Relaxed surfaces of SmPt2Ge (Pnma)

Miller indices refer to the conventional cell with roughly a = 7.5 Å, b = 7.0 Å, c = 5.8 Å. A slab's termination, or an adsorbate's site, needn't be the most stable one. Unless it was free, the lattice is the bulk crystal's, which may come from another functional.

A (101) slab (12 Ge, 24 Pt and 12 Sm atoms), relaxed in LDA:
48
Lattice="6.9729 0 0 0 9.2456 0 0 0 27.796" pbc="T T F"
Sm 5.23 7.456 7.899
Sm 1.743 2.983 8.145
Ge 1.743 6 8.291
Pt 3.908 0.784 8.433
Pt 6.552 0.784 8.433
Ge 5.23 2.841 9.062
Pt 3.828 4.901 9.111
Pt 6.632 4.901 9.111
Ge 1.743 0.291 9.333
Pt 0.355 7.567 9.891
Pt 3.132 7.567 9.891
Pt 0.363 2.493 10.671
Pt 3.123 2.493 10.671
Ge 5.23 6.496 10.657
Sm 5.23 0.346 10.966
Sm 1.743 5.195 11.22
Sm 5.23 3.949 12.1
Sm 1.743 8.943 12.354
Pt 3.854 6.775 12.73
Pt 6.605 6.775 12.73
Ge 1.743 2.677 12.773
Pt 3.85 1.573 13.475
Pt 6.609 1.573 13.475
Ge 5.23 8.728 13.816
Ge 1.743 6.42 13.98
Pt 0.364 4.329 14.321
Pt 3.122 4.329 14.321
Ge 5.23 3.225 15.023
Pt 0.368 8.373 15.066
Pt 3.118 8.373 15.066
Sm 5.23 6.205 15.442
Sm 1.743 1.953 15.696
Sm 5.23 0.707 16.576
Sm 1.743 5.556 16.83
Pt 3.85 3.409 17.125
Pt 6.609 3.409 17.125
Ge 1.743 8.652 17.139
Pt 3.841 7.581 17.905
Pt 6.618 7.581 17.905
Ge 5.23 5.612 18.463
Pt 0.341 1.001 18.685
Pt 3.145 1.001 18.685
Ge 1.743 3.062 18.734
Pt 0.421 5.119 19.363
Pt 3.065 5.119 19.363
Ge 5.23 9.147 19.505
Sm 5.23 2.919 19.651
Sm 1.743 7.692 19.897

A (201) slab (16 Ge, 32 Pt and 16 Sm atoms), relaxed in LDA:
64
Lattice="6.9729 0 0 0 13.3499 0 0 0 27.4763" pbc="T T F"
Ge 1.743 0.778 7.568
Pt 3.85 1.841 8.01
Pt 6.609 1.841 8.01
Sm 1.743 3.828 8.396
Ge 5.23 11.035 8.588
Pt 0.349 12.404 8.633
Pt 3.138 12.404 8.633
Sm 1.743 9.88 8.943
Ge 5.23 3.562 9.204
Ge 1.743 6.845 9.334
Sm 5.23 8.171 9.477
Pt 3.826 5.516 9.896
Pt 6.634 5.516 9.896
Sm 5.23 0.477 10.092
Pt 0.352 2.691 10.626
Pt 3.135 2.691 10.626
Pt 3.847 10.652 10.775
Pt 6.613 10.652 10.775
Sm 1.743 12.888 11.128
Pt 0.359 7.825 11.481
Pt 3.128 7.825 11.481
Sm 1.743 5.12 11.925
Ge 5.23 6.501 11.873
Ge 1.743 9.897 11.911
Sm 5.23 3.596 12.408
Ge 5.23 12.133 12.503
Ge 1.743 2.166 12.605
Pt 3.852 0.864 12.922
Pt 6.607 0.864 12.922
Sm 5.23 9.243 13.13
Pt 0.366 11.376 13.554
Pt 3.12 11.376 13.554
Pt 3.853 6.061 13.922
Pt 6.607 6.061 13.922
Sm 1.743 8.194 14.346
Pt 0.366 3.224 14.555
Pt 3.121 3.224 14.555
Ge 5.23 1.922 14.871
Ge 1.743 5.304 14.973
Sm 1.743 0.491 15.068
Ge 5.23 7.541 15.565
Ge 1.743 10.937 15.603
Sm 5.23 12.317 15.551
Pt 3.845 9.612 15.995
Pt 6.614 9.612 15.995
Sm 5.23 4.55 16.348
Pt 0.36 6.785 16.701
Pt 3.126 6.785 16.701
Pt 3.838 1.397 16.85
Pt 6.621 1.397 16.85
Sm 1.743 3.611 17.385
Pt 0.339 11.921 17.58
Pt 3.147 11.921 17.58
Sm 1.743 9.266 17.999
Ge 5.23 10.592 18.142
Ge 1.743 0.526 18.272
Sm 5.23 7.558 18.533
Pt 3.835 5.034 18.843
Pt 6.624 5.034 18.843
Ge 1.743 6.402 18.888
Sm 5.23 0.259 19.08
Pt 0.364 2.247 19.467
Pt 3.123 2.247 19.467
Ge 5.23 3.31 19.908

A (211) slab (16 Ge, 32 Pt and 16 Sm atoms), relaxed in LDA:
64
Lattice="8.9182 0 0 -1.9857 11.4088 0 0 0 26.7456" pbc="T T F"
Pt 1.668 1.124 8.128
Ge 5.169 9.738 8.138
Ge 0.975 10.516 8.465
Ge 1.058 3.471 8.552
Sm 3.112 7.696 8.705
Pt -1.463 10.101 8.869
Pt 7.464 4.145 9.015
Pt 0.626 5.873 9.015
Sm 4.128 2.042 9.099
Sm 8.06 1.22 9.367
Pt 3.165 10.713 9.441
Sm 7.027 7.205 9.544
Pt 2.973 4.694 9.644
Pt 0.662 8.577 9.86
Ge 5.361 4.704 10.04
Pt 5.228 9.335 10.592
Pt 1.719 2.157 10.732
Ge 1.755 6.601 11.064
Pt 4.199 6.736 11.235
Pt 6.153 2.712 11.313
Ge 6.304 0.201 11.527
Sm -0.124 4.303 11.467
Pt 3.864 0.734 11.695
Sm -0.988 10.327 11.697
Sm 2.597 9.265 12.135
Pt -0.417 7.364 12.22
Pt 8.358 1.395 12.407
Sm 3.579 3.865 12.413
Ge 6.132 7.893 12.401
Pt 6.188 5.393 12.575
Ge 1.883 1.457 13.085
Pt 5.267 10.172 13.319
Pt 1.666 6.02 13.427
Ge 7.035 3.326 13.661
Pt 0.744 10.798 14.171
Sm 5.339 0.918 14.333
Pt 0.56 3.388 14.339
Ge 0.8 8.299 14.345
Pt 7.349 8.828 14.526
Sm 4.335 6.927 14.61
Sm -0.998 5.864 15.049
Pt 5.054 4.049 15.051
Ge 2.614 4.582 15.219
Sm 0.124 0.48 15.279
Pt 2.765 2.071 15.432
Pt 2.733 9.456 15.51
Ge 5.178 9.591 15.682
Pt 7.199 2.626 16.014
Pt 1.705 6.857 16.154
Ge 3.558 0.08 16.706
Pt 6.271 7.615 16.885
Pt 5.945 0.089 17.101
Sm -0.094 8.987 17.202
Pt 3.767 5.479 17.305
Sm 0.859 3.563 17.379
Sm 4.79 2.741 17.646
Pt 1.454 0.638 17.731
Pt 6.306 10.319 17.731
Pt -0.523 6.091 17.877
Sm 3.82 8.496 18.041
Ge 7.861 1.313 18.194
Ge 5.957 5.676 18.28
Pt 7.25 3.659 18.618
Ge 1.763 6.454 18.608

A (100) slab (8 Ge, 16 Pt and 8 Sm atoms), relaxed in LDA:
32
Lattice="5.5599 0 0 0 6.9729 0 0 0 29.8185" pbc="T T F"
Sm 1.81 1.743 7.955
Ge 0.777 5.23 8.265
Pt 5.132 0.341 9.011
Pt 5.132 3.145 9.011
Pt 2.217 3.856 9.878
Pt 2.217 6.604 9.878
Ge 3.514 1.743 10.3
Sm 4.774 5.23 10.977
Sm 0.746 1.743 11.421
Ge 1.99 5.23 12.09
Pt 3.268 0.362 12.549
Pt 3.268 3.124 12.549
Pt 0.478 3.851 13.565
Pt 0.478 6.608 13.565
Ge 4.771 1.743 14.03
Sm 3.56 5.23 14.699
Sm 1.999 1.743 15.119
Ge 0.789 5.23 15.789
Pt 5.082 0.365 16.253
Pt 5.082 3.122 16.253
Pt 2.292 3.849 17.269
Pt 2.292 6.611 17.269
Ge 3.569 1.743 17.729
Sm 4.814 5.23 18.398
Sm 0.786 1.743 18.842
Ge 2.046 5.23 19.518
Pt 3.343 0.369 19.94
Pt 3.343 3.117 19.94
Pt 0.428 3.828 20.807
Pt 0.428 6.631 20.807
Ge 4.783 1.743 21.554
Sm 3.75 5.23 21.864

A (110) slab (12 Ge, 24 Pt and 12 Sm atoms), relaxed in LDA:
48
Lattice="5.5599 0 0 0 10.1583 0 0 0 29.3379" pbc="T T F"
Ge 4.82 9.846 7.702
Pt 3.304 1.572 8.052
Sm 4.768 4.456 8.311
Pt 5.215 7.384 8.351
Sm 2.016 9.064 8.444
Pt 1.956 5.938 8.584
Ge 1.976 3.506 8.781
Pt 0.49 1.492 8.863
Ge 3.524 7.188 10.152
Pt 5.105 9.249 10.345
Sm 3.571 1.687 10.766
Pt 3.248 4.645 10.789
Pt 0.522 3.428 10.895
Sm 0.742 6.489 11.06
Pt 2.328 8.998 11.436
Ge 0.803 0.884 11.452
Ge 4.784 4.503 12.762
Pt 3.272 6.554 12.797
Pt 5.108 1.954 13.34
Sm 4.788 9.133 13.278
Pt 2.308 0.727 13.467
Sm 2.008 3.747 13.545
Pt 0.461 6.299 14.015
Ge 1.997 8.322 14.003
Ge 3.563 1.836 15.335
Pt 5.099 3.859 15.323
Sm 3.551 6.411 15.793
Pt 3.252 9.431 15.871
Pt 0.451 8.204 15.998
Sm 0.772 1.025 16.06
Pt 2.288 3.604 16.541
Ge 0.776 5.655 16.576
Pt 3.232 1.161 17.902
Ge 4.757 9.274 17.886
Sm 4.818 3.669 18.278
Pt 5.038 6.731 18.443
Pt 2.312 5.513 18.549
Sm 1.989 8.471 18.572
Pt 0.455 0.909 18.993
Ge 2.035 2.971 19.186
Pt 5.07 8.666 20.474
Ge 3.584 6.652 20.557
Pt 3.603 4.22 20.754
Sm 3.544 1.094 20.893
Pt 0.345 2.774 20.986
Sm 0.792 5.702 21.027
Pt 2.256 8.587 21.286
Ge 0.74 0.312 21.635
